Relaxed structures: Cmc21 Mg2PN3(100) on C2/m Ga2O3(100)

2 cells of Mg2PN3(100) on 3 of Ga2O3(100), with [010] along [001]; the film is strained by +3.0% and −2.7% in the plane and −0.1% along its normal. The learned potential PET-MAD placed the film on the substrate, for up to three pairs of terminations. DFT then relaxed up to 6 Å on each side of the interface, with the rest of the substrate held and the rest of the film rigid, and the same atoms of each slab alone.

The interface (48 Ga, 32 Mg, 48 N, 72 O and 16 P atoms), relaxed in r2SCAN+rVV10:
216
Lattice="0 5.807 0 -9.119 0 0 0 0 56" pbc="T T F"
O -7.601 1.219 7.178
O -4.562 1.219 7.178
O -1.522 1.219 7.178
O -7.599 4.522 7.196
O -4.56 4.522 7.196
O -1.52 4.522 7.196
Ga -6.081 5.777 7.455
Ga -3.042 5.777 7.455
Ga -0.002 5.777 7.455
Ga -7.6 2.866 8.056
Ga -4.56 2.866 8.056
Ga -1.52 2.866 8.056
O -6.08 2.854 9.117
O -3.04 2.854 9.117
O -0.001 2.854 9.117
O -6.079 5.8 9.345
O -3.04 5.8 9.345
O 0 5.8 9.345
Ga -7.599 5.769 10.36
Ga -4.559 5.769 10.36
Ga -1.52 5.769 10.36
Ga -6.081 2.958 11.066
Ga -3.042 2.958 11.066
Ga -0.002 2.958 11.066
O -7.601 4.153 11.201
O -4.561 4.153 11.201
O -1.522 4.153 11.201
O -7.6 1.573 11.271
O -4.561 1.573 11.271
O -1.521 1.573 11.271
O -6.079 2.749 13.089
O -3.04 2.749 13.089
O 0 2.749 13.089
O -6.079 0.141 13.178
O -3.04 0.141 13.178
O 0 0.141 13.178
Ga -7.599 1.353 13.258
Ga -4.559 1.353 13.258
Ga -1.52 1.353 13.258
Ga -6.079 4.341 14.065
Ga -3.04 4.341 14.065
Ga 0 4.341 14.065
O -7.599 4.299 15.104
O -4.559 4.299 15.104
O -1.52 4.299 15.104
O -7.599 1.485 15.188
O -4.559 1.485 15.188
O -1.52 1.485 15.188
Ga -6.079 1.442 16.227
Ga -3.04 1.442 16.227
Ga 0 1.442 16.227
Ga -7.599 4.431 17.034
Ga -4.559 4.431 17.034
Ga -1.52 4.431 17.034
O -6.079 5.643 17.114
O -3.04 5.643 17.114
O 0 5.643 17.114
O -6.079 3.035 17.202
O -3.04 3.035 17.202
O 0 3.035 17.202
O -7.599 4.206 19.031
O -4.559 4.206 19.031
O -1.52 4.206 19.031
O -7.599 1.599 19.119
O -4.559 1.599 19.119
O -1.52 1.599 19.119
Ga -6.079 2.811 19.199
Ga -3.04 2.811 19.199
Ga 0 2.811 19.199
Ga -7.599 5.799 20.007
Ga -4.559 5.799 20.007
Ga -1.52 5.799 20.007
O -6.079 5.756 21.045
O -3.04 5.756 21.045
O 0 5.756 21.045
O -6.079 2.943 21.129
O -3.04 2.943 21.129
O 0 2.943 21.129
Ga -7.599 2.9 22.168
Ga -4.559 2.9 22.168
Ga -1.52 2.9 22.168
Ga -6.079 0.081 22.976
Ga -3.04 0.081 22.976
Ga 0 0.081 22.976
O -7.599 1.293 23.056
O -4.559 1.293 23.056
O -1.52 1.293 23.056
O -7.599 4.492 23.144
O -4.559 4.492 23.144
O -1.52 4.492 23.144
O -3.035 5.653 24.944
O -9.086 5.672 24.98
O -6.111 5.672 24.98
O -9.102 3.066 25.061
O -6.093 3.07 25.06
O -3.035 3.102 25.057
Ga -4.582 4.28 25.127
Ga -1.49 4.28 25.131
Ga -7.599 4.278 25.17
Ga -3.034 1.463 25.829
Ga -9.043 1.464 25.962
Ga -6.151 1.466 25.956
O -4.556 1.372 26.846
O -1.516 1.369 26.856
O -7.595 1.512 27.075
O -4.585 4.414 27.056
O -1.478 4.406 27.067
O -7.602 4.366 27.168
Ga -3.035 4.268 28.006
Ga -6.057 4.431 28.169
Ga -0.014 4.423 28.197
Ga -4.535 1.372 28.705
Ga -1.537 1.365 28.719
O -3.033 2.572 28.727
O -9.106 0.278 29.047
O -6.081 0.273 29.047
O -5.862 2.82 29.123
O -0.2 2.815 29.171
O -3.047 5.784 29.16
Ga -7.59 1.587 29.324
N -7.457 2.342 31.238
Mg -5.322 2.759 31.201
Mg -0.899 2.817 31.206
Mg -3.203 4.764 31.16
N -2.995 2.622 31.415
Mg -7.59 4.513 31.448
N -5.312 4.749 31.547
N -0.551 4.743 31.559
N -2.612 0.201 32.73
N -0.345 1.429 32.745
P -7.823 1.685 32.721
N -4.899 1.415 32.781
P -3.255 1.764 32.766
P -0.966 5.66 32.798
N -7.18 0.174 32.891
P -5.526 5.662 32.854
N -7.497 2.668 33.984
N -2.945 2.586 34.142
N -5.187 4.904 34.242
N -0.711 4.926 34.234
Mg -5.337 2.821 34.338
Mg -0.827 2.808 34.331
Mg -7.7 4.71 34.444
Mg -3.064 4.714 34.387
Mg -7.642 1.85 36.02
Mg -3.095 1.838 36.062
Mg -5.363 5.753 36.081
Mg -0.835 5.763 36.09
N -5.221 2.042 36.288
N -0.662 2.042 36.288
N -7.501 5.565 36.288
N -2.942 5.565 36.288
P -5.541 2.868 37.646
P -0.982 2.868 37.646
N -7.187 3.185 37.645
N -2.627 3.185 37.645
N -4.907 4.422 37.645
N -0.348 4.422 37.645
P -7.82 4.739 37.645
P -3.261 4.739 37.645
N -5.223 2.042 39.004
N -0.663 2.042 39.004
N -7.5 5.564 39.004
N -2.941 5.564 39.004
Mg -7.664 1.848 39.229
Mg -3.105 1.848 39.229
Mg -5.383 5.758 39.228
Mg -0.824 5.758 39.228
Mg -5.383 2.856 40.908
Mg -0.824 2.856 40.908
Mg -7.663 4.751 40.907
Mg -3.104 4.751 40.907
N -7.501 2.662 41.132
N -2.942 2.662 41.132
N -5.221 4.945 41.133
N -0.662 4.945 41.133
N -7.187 0.282 42.49
N -2.627 0.282 42.49
N -4.907 1.518 42.489
N -0.348 1.518 42.489
P -7.82 1.836 42.49
P -3.261 1.836 42.49
P -5.541 5.771 42.49
P -0.982 5.771 42.49
N -7.5 2.661 43.848
N -2.941 2.661 43.848
N -5.223 4.945 43.849
N -0.663 4.945 43.849
Mg -5.383 2.855 44.073
Mg -0.824 2.855 44.073
Mg -7.664 4.752 44.073
Mg -3.105 4.752 44.073
Mg -7.658 1.853 45.746
Mg -3.098 1.853 45.746
Mg -5.377 5.754 45.745
Mg -0.818 5.754 45.745
N -5.23 2.038 45.973
N -0.671 2.038 45.973
N -7.509 5.57 45.973
N -2.949 5.57 45.973
N -7.188 3.193 47.333
N -2.628 3.193 47.333
N -4.908 4.413 47.334
N -0.349 4.413 47.334
P -5.541 2.849 47.358
P -0.982 2.849 47.358
P -7.821 4.758 47.358
P -3.261 4.758 47.358
N -5.254 2.01 48.715
N -0.694 2.01 48.715
N -7.533 5.593 48.717
N -2.973 5.593 48.717
Mg -7.696 1.836 48.823
Mg -3.137 1.836 48.823
Mg -5.418 5.77 48.825
Mg -0.858 5.77 48.825

The strained slab of Cmc21 Mg2PN3(100) alone (32 Mg, 48 N and 16 P atoms), relaxed in r2SCAN+rVV10:
96
Lattice="0 5.807 0 -9.119 0 0 0 0 30.72" pbc="T T F"
Mg -5.406 2.879 6.605
Mg -0.847 2.879 6.605
Mg -7.686 4.747 6.605
Mg -3.127 4.747 6.605
N -7.523 2.694 6.698
N -2.963 2.694 6.698
N -5.243 4.932 6.698
N -0.684 4.932 6.698
N -7.176 0.298 8.088
N -2.617 0.297 8.088
N -4.897 1.521 8.088
N -0.337 1.521 8.088
P -7.81 1.858 8.062
P -3.25 1.858 8.062
P -5.53 5.767 8.062
P -0.971 5.768 8.063
N -7.5 2.674 9.442
N -2.941 2.674 9.442
N -5.22 4.951 9.442
N -0.661 4.951 9.442
Mg -5.363 2.858 9.681
Mg -0.803 2.858 9.681
Mg -7.643 4.767 9.681
Mg -3.083 4.767 9.681
Mg -7.645 1.859 11.352
Mg -3.086 1.859 11.352
Mg -5.365 5.766 11.352
Mg -0.806 5.766 11.352
N -5.213 2.051 11.582
N -0.654 2.051 11.582
N -7.494 5.574 11.581
N -2.934 5.574 11.581
P -5.534 2.877 12.94
P -0.974 2.877 12.94
N -7.179 3.194 12.939
N -2.62 3.194 12.939
N -4.9 4.431 12.938
N -0.34 4.431 12.938
P -7.813 4.748 12.939
P -3.253 4.748 12.939
N -5.215 2.051 14.298
N -0.655 2.051 14.298
N -7.493 5.574 14.297
N -2.933 5.574 14.297
Mg -7.656 1.857 14.522
Mg -3.097 1.857 14.522
Mg -5.376 5.768 14.522
Mg -0.816 5.768 14.522
Mg -5.375 2.865 16.201
Mg -0.816 2.865 16.201
Mg -7.655 4.76 16.201
Mg -3.096 4.76 16.201
N -7.494 2.671 16.426
N -2.934 2.671 16.426
N -5.213 4.954 16.427
N -0.654 4.954 16.427
N -7.179 0.291 17.784
N -2.62 0.291 17.784
N -4.9 1.527 17.783
N -0.34 1.527 17.783
P -7.813 1.845 17.784
P -3.253 1.845 17.784
P -5.534 5.78 17.784
P -0.974 5.78 17.784
N -7.493 2.67 19.142
N -2.933 2.67 19.142
N -5.215 4.954 19.142
N -0.655 4.954 19.142
Mg -5.376 2.864 19.367
Mg -0.816 2.864 19.367
Mg -7.656 4.761 19.367
Mg -3.097 4.761 19.367
Mg -7.65 1.862 21.04
Mg -3.09 1.862 21.04
Mg -5.37 5.763 21.039
Mg -0.81 5.763 21.039
N -5.222 2.047 21.267
N -0.663 2.047 21.267
N -7.501 5.579 21.266
N -2.942 5.579 21.266
N -7.18 3.202 22.627
N -2.62 3.202 22.627
N -4.901 4.422 22.627
N -0.341 4.422 22.627
P -5.534 2.858 22.651
P -0.974 2.858 22.651
P -7.813 4.767 22.651
P -3.253 4.767 22.651
N -5.246 2.019 24.009
N -0.686 2.019 24.009
N -7.525 5.602 24.01
N -2.966 5.602 24.01
Mg -7.689 1.845 24.117
Mg -3.129 1.845 24.117
Mg -5.41 5.779 24.118
Mg -0.85 5.779 24.118
